Relaxed structures: Cd0.25Mg0.75S0.8125Se0.1875/In0.375Al0.625P on GaAs0.8125P0.1875(110)

Each layer is strained to the substrate's lattice, and an alloy is one quasirandom cell.

Bulk In0.375Al0.625P, strained in its (110) plane (In0.375Al0.625P), relaxed in r2SCAN+rVV10:
{"group": "Pm", "cell": {"a": 7.935, "b": 7.943, "c": 11.222, "beta": 90.0}, "sites": [["Al", "1a", 0.0037, 0, 0.004], ["Al", "1a", 0.4957, 0, 0.4954], ["Al", "1a", 0.496, 0, 0.0045], ["Al", "1b", 0.4962, 0.5, 0.005], ["Al", "2c", 0.2535, 0.2461, 0.2456], ["Al", "2c", 0.2542, 0.2462, 0.7549], ["Al", "2c", 0.7456, 0.2461, 0.245], ["In", "1a", 0.0057, 0, 0.4952], ["In", "1b", 0.0037, 0.5, 0.0046], ["In", "1b", 0.006, 0.5, 0.4952], ["In", "1b", 0.4948, 0.5, 0.4951], ["In", "2c", 0.7457, 0.2454, 0.7551], ["P", "1a", 0.2499, 0, 0.1251], ["P", "1a", 0.2646, 0, 0.6309], ["P", "1a", 0.7371, 0, 0.6146], ["P", "1a", 0.7497, 0, 0.1208], ["P", "1b", 0.2506, 0.5, 0.6411], ["P", "1b", 0.264, 0.5, 0.135], ["P", "1b", 0.7363, 0.5, 0.1305], ["P", "1b", 0.7505, 0.5, 0.6249], ["P", "2c", 0.0009, 0.25, 0.3566], ["P", "2c", 0.0123, 0.2362, 0.8775], ["P", "2c", 0.4873, 0.2499, 0.8874], ["P", "2c", 0.4981, 0.2362, 0.3669]]}

A superlattice of the two layers (20 Al, 8 Cd, 12 In, 24 Mg, 32 P, 26 S and 6 Se atoms), relaxed in r2SCAN:
128
Lattice="7.9352 0 0 0 11.222 0 0 0 32.5498" pbc="T T T"
Cd 3.984 0.009 0.939
Cd 7.913 11.21 0.938
S 5.903 4.028 0.953
Mg 4.063 5.678 1.012
Cd 7.856 5.742 0.978
S 1.995 9.612 1.002
S 5.936 9.576 1.023
Se 2.027 4.178 1.141
Mg 5.96 2.712 3.081
S 3.99 6.895 3.128
Mg 1.991 8.294 3.107
Mg 5.952 8.318 3.143
S 4.051 1.224 3.169
S 7.85 1.211 3.174
S 7.923 6.94 3.227
Cd 1.974 2.639 3.252
S 5.971 4.077 5.124
Mg 3.987 5.483 5.119
S 1.967 9.679 5.139
Mg 3.978 11.034 5.131
Mg 7.911 5.546 5.205
S 5.967 9.672 5.165
Mg 7.921 11.099 5.191
S 1.962 4.159 5.265
Se 3.984 1.26 7.21
S 7.909 1.289 7.188
Mg 1.927 2.708 7.2
Mg 5.996 2.794 7.229
Se 3.982 6.879 7.241
S 7.922 6.952 7.196
Mg 1.946 8.375 7.226
Mg 5.99 8.391 7.235
Se 2.024 4.073 9.32
Cd 7.931 11.156 9.343
S 5.917 4.017 9.361
Mg 4.051 5.561 9.409
Cd 7.873 5.642 9.369
S 5.976 9.549 9.372
S 1.961 9.559 9.367
Cd 3.973 11.09 9.437
Mg 5.96 2.736 11.448
S 7.855 1.244 11.504
Cd 1.979 2.679 11.519
S 3.982 6.889 11.453
S 7.928 6.929 11.548
Mg 1.988 8.302 11.462
Mg 5.953 8.319 11.471
S 4.051 1.242 11.565
Mg 3.987 5.472 13.439
S 5.973 4.076 13.501
Mg 7.919 5.545 13.546
S 1.968 9.701 13.477
S 5.971 9.693 13.481
Mg 3.978 11.043 13.526
Mg 7.927 11.111 13.511
S 1.968 4.149 13.565
S 7.926 1.285 15.53
Mg 1.928 2.75 15.539
Se 3.98 6.955 15.498
S 7.931 6.994 15.525
Mg 6.008 2.791 15.592
Mg 1.945 8.462 15.595
Mg 5.998 8.454 15.573
Se 3.976 1.235 15.675
P 1.967 4.214 17.522
P 5.969 4.116 17.725
In 7.918 5.687 17.736
P 2.085 9.838 17.712
P 5.849 9.802 17.675
In 3.985 5.633 17.795
Al 3.988 11.196 17.778
In 7.915 11.216 17.775
In 2.019 2.877 19.635
P 7.934 7.337 19.63
P 4.069 1.387 19.681
Al 5.921 2.874 19.726
Al 2.016 8.596 19.714
Al 5.924 8.586 19.681
P 7.841 1.507 19.791
P 3.976 7.219 19.771
P 2.087 4.437 21.612
In 7.888 5.775 21.628
Al 3.999 0.059 21.651
Al 7.905 0.062 21.655
P 5.831 4.261 21.678
Al 3.998 5.782 21.657
P 5.952 9.921 21.652
P 1.986 9.975 21.674
P 7.835 1.488 23.526
P 3.98 7.218 23.536
P 4.068 1.378 23.626
In 2.017 2.864 23.571
Al 5.917 2.864 23.619
P 7.928 7.327 23.62
Al 2.016 8.583 23.62
Al 5.924 8.575 23.609
Al 3.996 0.053 25.6
In 7.906 0.061 25.622
P 5.947 4.139 25.633
P 1.978 4.316 25.609
In 4.006 5.776 25.63
In 7.888 5.776 25.61
P 5.84 9.819 25.625
P 2.091 9.869 25.632
P 4.066 1.37 27.575
In 2.017 2.861 27.64
Al 5.918 2.854 27.639
P 7.928 7.339 27.591
Al 2.018 8.588 27.649
Al 5.921 8.577 27.644
P 7.838 1.478 27.724
P 3.979 7.218 27.724
Al 4 0.048 29.543
Al 7.899 0.06 29.603
P 5.836 4.272 29.577
P 2.082 4.459 29.59
Al 4.003 5.8 29.619
In 7.883 5.786 29.575
P 5.949 9.914 29.617
P 1.984 9.967 29.62
P 4.079 1.425 31.446
P 7.818 1.47 31.483
In 1.998 2.807 31.46
Al 5.925 2.86 31.493
P 3.98 7.158 31.543
Al 2.017 8.496 31.524
Al 5.918 8.502 31.534
P 7.922 7.29 31.586
